Relaxed structures from a DFT study of the aqueous equilibrium [Mn(H2O)6]²⁺ + C3H2O4²⁻ ⇌ [Mn(C3H2O4)(H2O)4] + 2 H2O; ligand, in any protonation state: malonate

They can include metastable forms and fragments. Learned potentials proposed many of the starting structures.

A dissolved species (3 C, 12 H, 1 Mn and 9 O atoms, sextet), relaxed in B3LYP-D4 in a continuum of water:
25
pbc="F F F"
Mn 0.317 0.98 -0.462
O 0.004 -2.574 -0.516
C 0.364 -2.901 0.668
O 1.317 -3.672 0.918
C -0.437 -2.302 1.828
C -0.403 -0.776 1.843
O 0.606 -0.209 1.303
O -1.353 -0.143 2.365
H -0.036 -2.659 2.79
H -1.484 -2.63 1.76
O 1.597 -0.539 -1.493
O -1.085 2.111 0.862
O 2.064 2.274 -0.049
O -1.353 -0.382 -1.107
O -0.076 2.206 -2.261
H 1.182 -1.408 -1.27
H 1.625 -0.501 -2.461
H -1.32 1.424 1.542
H -1.923 2.406 0.474
H 1.892 3.09 0.448
H 2.616 2.543 -0.801
H -1.01 -1.293 -0.869
H -2.187 -0.272 -0.626
H 0.006 3.17 -2.176
H -0.924 2.057 -2.71

A dissolved species (3 C, 10 H, 1 Mn and 8 O atoms, sextet), relaxed in B3LYP-D4 in a continuum of water:
22
pbc="F F F"
Mn -0.233 0.598 -0.068
O 3.116 -1.918 -0.632
C 1.955 -1.512 -0.421
O 1.561 -0.326 -0.701
C 0.931 -2.486 0.174
C 0.251 -2.01 1.463
O -0.368 -0.89 1.433
O 0.306 -2.738 2.474
H 1.406 -3.458 0.346
H 0.135 -2.613 -0.579
O -0.071 2.266 -1.563
O -1.471 -0.503 -1.6
O 0.836 2.069 1.283
O -2.178 1.461 0.658
H -0.149 3.173 -1.226
H -0.662 2.224 -2.332
H -2.181 -0.004 -2.034
H -0.964 -0.91 -2.32
H 0.679 1.926 2.231
H 1.802 2.061 1.186
H -2.235 2.43 0.692
H -2.466 1.159 1.535

A dissolved species (3 C, 8 H, 1 Mn and 7 O atoms, sextet), relaxed in B3LYP-D4 in a continuum of water:
19
pbc="F F F"
Mn -0.251 -0.051 0.735
O 0.187 -1.491 -0.715
C 0.33 -1.285 -1.974
O 0.423 -2.201 -2.811
C 0.425 0.168 -2.452
C -0.732 1.078 -2.027
O -1.35 1.716 -2.898
O -0.996 1.165 -0.772
H 1.342 0.59 -2.004
H 0.53 0.191 -3.542
O 1.83 0.261 1.284
O -0.895 1.419 2.253
O -1.376 -1.511 1.89
H 2.477 -0.417 1.03
H -1.166 -2.451 1.773
H -0.77 2.357 2.033
H -0.564 1.32 3.16
H -1.503 -1.381 2.844
H 2.058 0.523 2.191

A dissolved species (3 C, 10 H, 1 Mn and 8 O atoms, sextet), relaxed in B3LYP-D4 in a continuum of water:
22
pbc="F F F"
Mn -1.04 -0.096 -0.36
O 0.08 -0.059 1.576
C 1.042 -0.703 1.047
O 0.874 -1.301 -0.059
C 2.411 -0.638 1.667
C 3.206 0.588 1.156
O 4.368 0.724 1.607
O 2.656 1.374 0.326
H 2.991 -1.54 1.424
H 2.337 -0.555 2.761
O -2.405 -1.683 0.358
O -1.339 -0.789 -2.422
O -2.676 1.351 -0.191
O 0.288 1.599 -0.881
H -2.595 2.19 -0.673
H -3.251 -1.801 -0.103
H -1.845 -0.219 -3.023
H 1.184 1.504 -0.44
H 0.467 1.719 -1.826
H -3.589 1.051 -0.331
H -0.542 -1.043 -2.915
H -2.623 -1.674 1.304

A dissolved species (3 C, 12 H, 1 Mn and 9 O atoms, sextet), relaxed in B3LYP-D4 in a continuum of water:
25
pbc="F F F"
Mn 0.829 -0.578 -0.462
O -1.311 -0.557 -0.433
C -1.932 -0.56 0.683
O -1.911 -1.528 1.481
C -2.72 0.696 1.049
C -2.252 1.935 0.28
O -1.043 2.313 0.47
O -3.05 2.515 -0.487
H -2.613 0.87 2.13
H -3.784 0.5 0.847
O 0.622 1.382 -1.54
O 0.549 -2.467 0.707
O 0.764 0.641 1.424
O 1.024 -1.649 -2.385
O 3.032 -0.61 -0.263
H 0.087 1.351 1.213
H -0.356 -2.339 1.095
H 3.443 0.103 0.253
H 1.492 -2.5 -2.374
H 1.43 1.911 -1.633
H 1.146 -2.609 1.458
H 1.581 1.108 1.656
H 3.555 -0.676 -1.078
H 0.025 1.907 -0.953
H 1.395 -1.159 -3.137

A dissolved species (3 C, 10 H, 1 Mn and 8 O atoms, sextet), relaxed in B3LYP-D4 in a continuum of water:
22
pbc="F F F"
Mn -0.265 0.654 -0.011
O 3.082 -1.825 -0.757
C 1.926 -1.44 -0.487
O 1.501 -0.258 -0.735
C 0.948 -2.44 0.142
C 0.283 -1.985 1.447
O -0.365 -0.881 1.436
O 0.376 -2.717 2.453
H 1.456 -3.396 0.304
H 0.138 -2.596 -0.591
O 0.024 2.301 -1.516
O -1.695 -0.369 -1.432
O 0.784 2.055 1.422
O -2.12 1.709 0.699
H -0.723 2.905 -1.653
H 0.298 2.025 -2.405
H -1.874 0.108 -2.258
H -1.427 -1.261 -1.707
H 1.035 1.645 2.265
H 1.602 2.451 1.08
H -2.052 2.135 1.568
H -2.932 1.178 0.736

A dissolved species (3 C, 10 H, 1 Mn and 8 O atoms, sextet), relaxed in B3LYP-D4 in a continuum of water:
22
pbc="F F F"
Mn -0.233 0.598 -0.072
O 3.109 -1.926 -0.64
C 1.95 -1.517 -0.426
O 1.56 -0.328 -0.701
C 0.924 -2.489 0.168
C 0.242 -2.013 1.457
O -0.375 -0.891 1.427
O 0.294 -2.742 2.467
H 1.396 -3.462 0.34
H 0.128 -2.614 -0.586
O -0.074 2.268 -1.563
O -1.474 -0.493 -1.608
O 0.84 2.062 1.285
O -2.182 1.454 0.66
H -0.03 3.17 -1.206
H -0.74 2.301 -2.268
H -2.162 0.022 -2.059
H -0.968 -0.92 -2.318
H 0.705 1.892 2.232
H 1.803 2.074 1.169
H -2.238 2.422 0.715
H -2.475 1.132 1.528

A dissolved species (3 C, 8 H, 1 Mn and 7 O atoms, sextet), relaxed in B3LYP-D4 in a continuum of water:
19
pbc="F F F"
Mn -0.245 -0.049 0.734
O 0.189 -1.485 -0.721
C 0.328 -1.276 -1.98
O 0.415 -2.19 -2.82
C 0.425 0.179 -2.455
C -0.728 1.09 -2.023
O -1.35 1.729 -2.89
O -0.985 1.177 -0.766
H 1.345 0.597 -2.009
H 0.525 0.204 -3.545
O 1.839 0.263 1.275
O -0.896 1.408 2.26
O -1.386 -1.512 1.872
H 2.485 -0.422 1.038
H -1.183 -2.452 1.742
H -0.677 2.34 2.097
H -0.665 1.245 3.189
H -1.504 -1.394 2.829
H 2.07 0.55 2.173

A dissolved species with 12 outer waters (3 C, 34 H, 1 Mn and 20 O atoms, sextet), relaxed in B3LYP-D4 in a continuum of water:
58
pbc="F F F"
Mn -0.406 -0.036 0.082
O 2.614 -2.713 -1.12
C 1.699 -2.259 -0.401
O 1.507 -1.012 -0.206
C 0.745 -3.258 0.264
C 0.042 -2.688 1.484
O -0.887 -1.825 1.267
O 0.398 -3.039 2.627
H 1.306 -4.164 0.522
H -0.007 -3.52 -0.499
O 0.364 1.711 -1.105
O -1.167 -1.018 -1.733
O 0.191 0.985 1.969
O -2.385 1.044 0.27
H -0.412 2.213 -1.447
H 0.857 1.424 -1.921
H -1.336 -0.473 -2.541
H -1.965 -1.559 -1.537
H 0.569 0.384 2.668
H 0.857 1.689 1.792
H -2.36 1.671 1.01
H -3.174 0.464 0.457
O -3.014 -2.618 -0.455
H -2.27 -2.536 0.179
H -3.677 -2.002 -0.078
O -1.933 1.548 3.67
H -1.183 1.502 3.033
H -2.523 2.232 3.32
O 1.921 2.783 0.848
H 1.381 2.6 0.041
H 1.993 3.745 0.926
O 5.245 0.686 -1.76
H 5.241 1.582 -2.129
H 4.683 0.74 -0.942
O -1.274 0.654 -3.879
H -0.297 0.744 -3.84
H -1.609 1.42 -3.367
O 3.644 0.611 0.429
H 2.913 0.009 0.156
H 3.188 1.457 0.624
O -2.092 2.577 -2.001
H -2.43 2.095 -1.212
H -2.506 3.453 -1.99
O 0.992 -0.683 3.93
H 0.711 -1.565 3.588
H 0.405 -0.506 4.681
O 1.498 0.91 -3.414
H 1.944 1.619 -3.902
H 2.184 0.191 -3.303
O -4.354 -0.633 0.982
H -5.253 -0.328 1.175
H -3.917 -0.816 1.86
O 3.414 -0.943 -3.077
H 3.15 -1.57 -2.358
H 4.119 -0.386 -2.67
O -2.779 -1.068 3.118
H -2.529 -0.15 3.37
H -2.035 -1.373 2.544

A dissolved species with 12 outer waters (3 C, 36 H, 1 Mn and 21 O atoms, sextet), relaxed in B3LYP-D4 in a continuum of water:
61
pbc="F F F"
Mn 0.723 1.008 0.249
O -0.683 -2.72 0.835
C 0.082 -2.939 1.838
O 0.982 -3.808 1.855
C -0.149 -2.081 3.078
C 0.073 -0.599 2.793
O 0.981 -0.297 1.958
O -0.643 0.25 3.389
H 0.546 -2.379 3.877
H -1.175 -2.23 3.444
O 2.213 -0.08 -0.928
O -0.673 2.255 1.594
O 2.328 2.429 0.878
O -1.083 -0.266 -0.27
O 0.22 2.196 -1.488
H 2.775 -0.779 -0.495
H 1.86 -0.498 -1.765
H -0.656 1.681 2.406
H -1.591 2.148 1.254
H 1.958 3.321 1.053
H 2.976 2.521 0.141
H -1.009 -1.139 0.191
H -1.866 0.196 0.117
H 0.176 3.183 -1.519
H -0.08 1.826 -2.351
O -0.001 -3.27 -1.741
H -0.667 -3.854 -2.133
H -0.291 -3.119 -0.803
O 3.944 2.038 -1.323
H 3.37 1.235 -1.348
H 3.694 2.55 -2.107
O 1.22 -1.215 -3.118
H 0.591 -0.536 -3.445
H 0.674 -1.922 -2.702
O 0.227 4.908 -1.324
H -0.629 5.33 -1.493
H 0.343 4.94 -0.344
O -3.091 1.256 0.796
H -3.349 0.771 1.626
H -3.911 1.502 0.343
O 2.32 -4.248 -0.466
H 1.642 -3.996 -1.126
H 1.812 -4.2 0.384
O -0.551 0.864 -3.75
H -1.364 0.359 -3.489
H -0.733 1.25 -4.62
O 0.666 4.591 1.359
H 0.053 3.853 1.599
H 0.64 5.226 2.089
O -3.384 -0.227 3.025
H -2.443 -0.106 3.281
H -3.398 -1.088 2.541
O -3.356 -2.541 1.493
H -3.831 -2.363 0.667
H -2.407 -2.605 1.228
O 3.747 -2.008 0.137
H 4.607 -2.029 -0.308
H 3.291 -2.849 -0.132
O -2.438 -0.722 -2.65
H -1.964 -0.629 -1.789
H -3.318 -0.349 -2.49
